Relaxed structures from a DFT study of the Σ25 (430)[001] symmetric tilt grain boundary in fcc Rh

They can include metastable forms and reference structures, such as a clean host or a free molecule. Learned potentials proposed many of the starting structures, and made any amorphous part.

One form of the boundary (Rh126), relaxed in r2SCAN:
126
Lattice="7.6012 0 0 1.9003 9.5015 0 0 0 24.5209" pbc="T T T"
Rh 3.8 9.337 0.184
Rh 7.603 9.33 0.315
Rh 1.901 2.47 0.745
Rh 5.7 2.476 0.728
Rh 1.895 5.111 1.038
Rh 5.707 5.107 1.048
Rh 1.878 7.805 1.299
Rh 5.723 7.808 1.299
Rh 3.795 0.962 1.887
Rh 7.608 0.969 1.89
Rh 3.785 3.571 2.287
Rh 7.614 3.577 2.278
Rh 3.801 6.253 2.462
Rh 7.602 6.296 2.485
Rh 3.799 8.875 2.664
Rh 7.605 8.997 3.006
Rh 5.701 2.121 3.435
Rh 1.901 2.006 3.585
Rh 1.895 4.749 3.731
Rh 5.706 4.786 3.725
Rh 1.924 7.472 3.849
Rh 5.677 7.489 3.85
Rh 4.308 0.573 5.076
Rh 7.099 0.578 5.076
Rh 3.823 3.319 5.076
Rh 7.576 3.308 5.076
Rh 3.798 6.048 5.076
Rh 7.603 6.035 5.076
Rh 3.802 9.177 5.076
Rh 1.924 7.472 6.303
Rh 5.677 7.489 6.302
Rh 1.895 4.749 6.421
Rh 5.706 4.786 6.427
Rh 1.901 2.006 6.567
Rh 5.701 2.121 6.717
Rh 7.605 8.997 7.146
Rh 3.799 8.875 7.488
Rh 3.801 6.253 7.69
Rh 7.602 6.296 7.667
Rh 3.785 3.571 7.865
Rh 7.614 3.577 7.874
Rh 3.795 0.962 8.265
Rh 7.608 0.969 8.262
Rh 1.878 7.805 8.853
Rh 5.723 7.808 8.853
Rh 1.895 5.111 9.114
Rh 5.707 5.107 9.104
Rh 1.901 2.47 9.407
Rh 5.7 2.476 9.424
Rh 7.603 9.33 9.837
Rh 3.8 9.337 9.967
Rh 3.804 6.647 10.321
Rh 7.599 6.649 10.318
Rh 3.802 3.992 10.606
Rh 7.599 3.995 10.613
Rh 3.804 1.339 10.943
Rh 7.598 1.34 10.943
Rh 1.903 8.161 11.47
Rh 5.698 8.163 11.469
Rh 1.903 5.507 11.799
Rh 5.699 5.509 11.807
Rh 1.903 2.853 12.094
Rh 5.697 2.855 12.091
Rh 5.701 0.165 12.445
Rh 1.899 0.172 12.576
Rh 3.802 7.026 12.988
Rh 7.6 7.031 13.006
Rh 3.795 4.394 13.308
Rh 7.607 4.39 13.299
Rh 3.779 1.693 13.56
Rh 7.623 1.696 13.56
Rh 5.707 8.54 14.147
Rh 1.894 8.532 14.151
Rh 1.887 5.925 14.538
Rh 5.716 5.93 14.547
Rh 1.899 3.205 14.746
Rh 5.701 3.248 14.722
Rh 5.703 0.626 14.924
Rh 1.896 0.505 15.266
Rh 3.801 7.381 15.696
Rh 7.6 7.495 15.846
Rh 3.796 4.716 15.986
Rh 7.606 4.752 15.991
Rh 3.825 2.013 16.11
Rh 7.578 2.029 16.109
Rh 5.699 0.324 17.336
Rh 1.898 3.466 17.336
Rh 5.703 3.454 17.336
Rh 1.925 6.193 17.336
Rh 5.678 6.182 17.336
Rh 2.403 8.924 17.336
Rh 5.193 8.929 17.336
Rh 3.825 2.013 18.563
Rh 7.578 2.029 18.563
Rh 3.796 4.716 18.687
Rh 7.606 4.752 18.682
Rh 7.6 7.495 18.827
Rh 3.801 7.381 18.977
Rh 1.896 0.505 19.407
Rh 5.703 0.626 19.749
Rh 1.899 3.205 19.927
Rh 5.701 3.248 19.951
Rh 1.887 5.925 20.135
Rh 5.716 5.93 20.125
Rh 1.894 8.532 20.522
Rh 5.707 8.54 20.526
Rh 3.779 1.693 21.113
Rh 7.623 1.696 21.113
Rh 3.795 4.394 21.364
Rh 7.607 4.39 21.374
Rh 3.802 7.026 21.685
Rh 7.6 7.031 21.667
Rh 1.899 0.172 22.097
Rh 5.701 0.165 22.228
Rh 1.903 2.853 22.579
Rh 5.697 2.855 22.582
Rh 1.903 5.507 22.874
Rh 5.699 5.509 22.866
Rh 1.903 8.161 23.203
Rh 5.698 8.163 23.204
Rh 3.804 1.339 23.729
Rh 7.598 1.34 23.73
Rh 3.802 3.992 24.067
Rh 7.599 3.995 24.06
Rh 3.804 6.647 24.352
Rh 7.599 6.649 24.355

One form of the boundary (Rh62), relaxed in r2SCAN:
62
Lattice="3.8006 0 0 1.9003 9.5015 0 0 0 24.0883" pbc="T T T"
Rh 2.85 1.914 0.238
Rh 2.85 4.581 0.704
Rh 2.85 7.209 1.169
Rh 0.95 0.368 1.427
Rh 0.95 3.081 1.708
Rh 4.751 5.708 2.344
Rh 4.751 8.318 2.664
Rh 2.85 1.536 2.828
Rh 2.85 4.226 3.428
Rh 2.85 6.785 3.975
Rh 0.95 0.003 4.065
Rh 0.95 2.674 4.199
Rh 2.85 1.277 5.392
Rh 4.751 5.263 5.392
Rh 4.751 8.08 5.392
Rh 0.95 2.674 6.586
Rh 0.95 0.003 6.72
Rh 2.85 6.785 6.81
Rh 2.85 4.226 7.356
Rh 2.85 1.536 7.957
Rh 4.751 8.318 8.12
Rh 4.751 5.708 8.441
Rh 0.95 3.081 9.076
Rh 0.95 0.368 9.357
Rh 2.85 7.209 9.616
Rh 2.85 4.581 10.081
Rh 2.85 1.914 10.547
Rh 4.751 8.728 10.821
Rh 4.751 6.074 11.132
Rh 0.95 3.428 11.697
Rh 0.95 0.773 12.008
Rh 2.85 7.587 12.282
Rh 2.85 4.921 12.748
Rh 2.85 2.292 13.213
Rh 4.751 9.134 13.472
Rh 4.751 6.421 13.752
Rh 0.95 3.794 14.388
Rh 0.95 1.184 14.708
Rh 2.85 7.965 14.872
Rh 2.85 5.275 15.472
Rh 2.85 2.717 16.019
Rh 4.751 9.499 16.109
Rh 4.751 6.827 16.243
Rh 0.95 1.421 17.436
Rh 0.95 4.239 17.436
Rh 2.85 8.225 17.436
Rh 4.751 6.827 18.63
Rh 4.751 9.499 18.764
Rh 2.85 2.717 18.854
Rh 2.85 5.275 19.4
Rh 2.85 7.965 20.001
Rh 0.95 1.184 20.165
Rh 0.95 3.794 20.485
Rh 4.751 6.421 21.12
Rh 4.751 9.134 21.401
Rh 2.85 2.292 21.66
Rh 2.85 4.921 22.125
Rh 2.85 7.587 22.591
Rh 0.95 0.773 22.865
Rh 0.95 3.428 23.176
Rh 4.751 6.074 23.741
Rh 4.751 8.728 24.052

One form of the boundary (Rh64), relaxed in r2SCAN:
64
Lattice="3.8006 0 0 1.9003 9.5015 0 0 0 24.8689" pbc="T T T"
Rh 3.801 4.198 0.077
Rh 3.801 6.83 0.391
Rh 1.9 0 0.827
Rh 1.9 2.671 1.263
Rh 1.9 5.303 1.576
Rh 1.9 7.978 1.895
Rh 3.801 1.166 2.395
Rh 3.801 3.796 2.786
Rh 3.801 6.437 3.057
Rh 3.801 9.154 3.394
Rh 1.9 2.293 3.979
Rh 1.9 4.894 4.295
Rh 1.9 7.597 4.481
Rh 3.801 0.806 5.106
Rh 3.801 3.362 5.619
Rh 3.801 6.064 5.71
Rh 3.801 8.735 5.857
Rh 1.9 1.842 7.044
Rh 1.9 4.649 7.044
Rh 1.9 7.339 7.044
Rh 3.801 8.735 8.231
Rh 3.801 6.064 8.378
Rh 3.801 3.362 8.469
Rh 3.801 0.806 8.982
Rh 1.9 7.597 9.606
Rh 1.9 4.894 9.793
Rh 1.9 2.293 10.108
Rh 3.801 9.154 10.693
Rh 3.801 6.437 11.031
Rh 3.801 3.796 11.301
Rh 3.801 1.166 11.693
Rh 1.9 7.978 12.192
Rh 1.9 5.303 12.511
Rh 1.9 2.671 12.825
Rh 1.9 0 13.261
Rh 3.801 6.83 13.697
Rh 3.801 4.198 14.011
Rh 3.801 1.523 14.33
Rh 1.9 8.335 14.829
Rh 1.9 5.706 15.221
Rh 1.9 3.065 15.491
Rh 1.9 0.348 15.829
Rh 3.801 7.209 16.414
Rh 3.801 4.607 16.729
Rh 3.801 1.904 16.916
Rh 1.9 8.696 17.54
Rh 1.9 3.438 18.144
Rh 1.9 6.139 18.053
Rh 1.9 0.766 18.291
Rh 3.801 2.163 19.478
Rh 3.801 4.853 19.478
Rh 3.801 7.659 19.478
Rh 1.9 0.766 20.665
Rh 1.9 3.438 20.812
Rh 1.9 6.139 20.903
Rh 1.9 8.696 21.416
Rh 3.801 1.904 22.041
Rh 3.801 4.607 22.227
Rh 3.801 7.209 22.543
Rh 1.9 0.348 23.128
Rh 1.9 3.065 23.465
Rh 1.9 5.706 23.736
Rh 1.9 8.335 24.127
Rh 3.801 1.523 24.627

The cleaved cell (Rh62, net moment 6.5 μB), relaxed in r2SCAN:
62
Lattice="3.8006 0 0 1.9003 9.5015 0 0 0 37.0883" pbc="T T F"
Rh 0.952 2.673 6.973
Rh 0.952 0.033 7.311
Rh 2.853 6.849 7.656
Rh 2.853 4.174 8.007
Rh 2.853 1.515 8.324
Rh 4.753 8.353 8.669
Rh 4.753 5.688 9.011
Rh 0.952 3.058 9.519
Rh 0.952 0.399 9.872
Rh 2.853 7.239 10.209
Rh 2.853 4.583 10.643
Rh 2.853 1.929 11.032
Rh 4.753 8.763 11.374
Rh 4.753 6.079 11.7
Rh 0.952 3.429 12.172
Rh 0.952 0.784 12.506
Rh 2.853 7.6 12.817
Rh 2.853 4.922 13.28
Rh 2.853 2.299 13.707
Rh 4.753 9.152 13.997
Rh 4.753 6.427 14.296
Rh 0.952 3.799 14.907
Rh 0.952 1.199 15.232
Rh 2.853 7.988 15.406
Rh 2.853 5.287 16.003
Rh 2.853 2.726 16.529
Rh 2.853 0.021 16.638
Rh 4.753 6.856 16.771
Rh 0.952 4.241 17.926
Rh 0.952 1.44 17.969
Rh 2.853 8.242 17.965
Rh 4.753 6.824 19.153
Rh 2.853 0.009 19.3
Rh 2.853 2.726 19.401
Rh 2.853 5.279 19.952
Rh 2.853 7.975 20.526
Rh 0.952 1.187 20.716
Rh 0.952 3.789 21.056
Rh 4.753 6.417 21.633
Rh 4.753 9.144 21.935
Rh 2.853 2.293 22.218
Rh 2.853 4.911 22.663
Rh 2.853 7.594 23.104
Rh 0.952 0.779 23.424
Rh 0.952 3.413 23.776
Rh 4.753 6.066 24.246
Rh 4.753 8.742 24.593
Rh 2.853 1.906 24.929
Rh 2.853 4.557 25.318
Rh 2.853 7.225 25.719
Rh 0.952 0.403 26.067
Rh 0.952 3.064 26.423
Rh 4.753 5.705 26.854
Rh 4.753 8.368 27.219
Rh 2.853 1.535 27.575
Rh 2.853 4.168 28.04
Rh 2.853 6.824 28.418
Rh 2.853 9.488 28.771
Rh 0.952 2.652 29.066
Rh 4.753 5.316 29.41
Rh 4.753 8.004 29.779
Rh 2.853 1.153 30.116
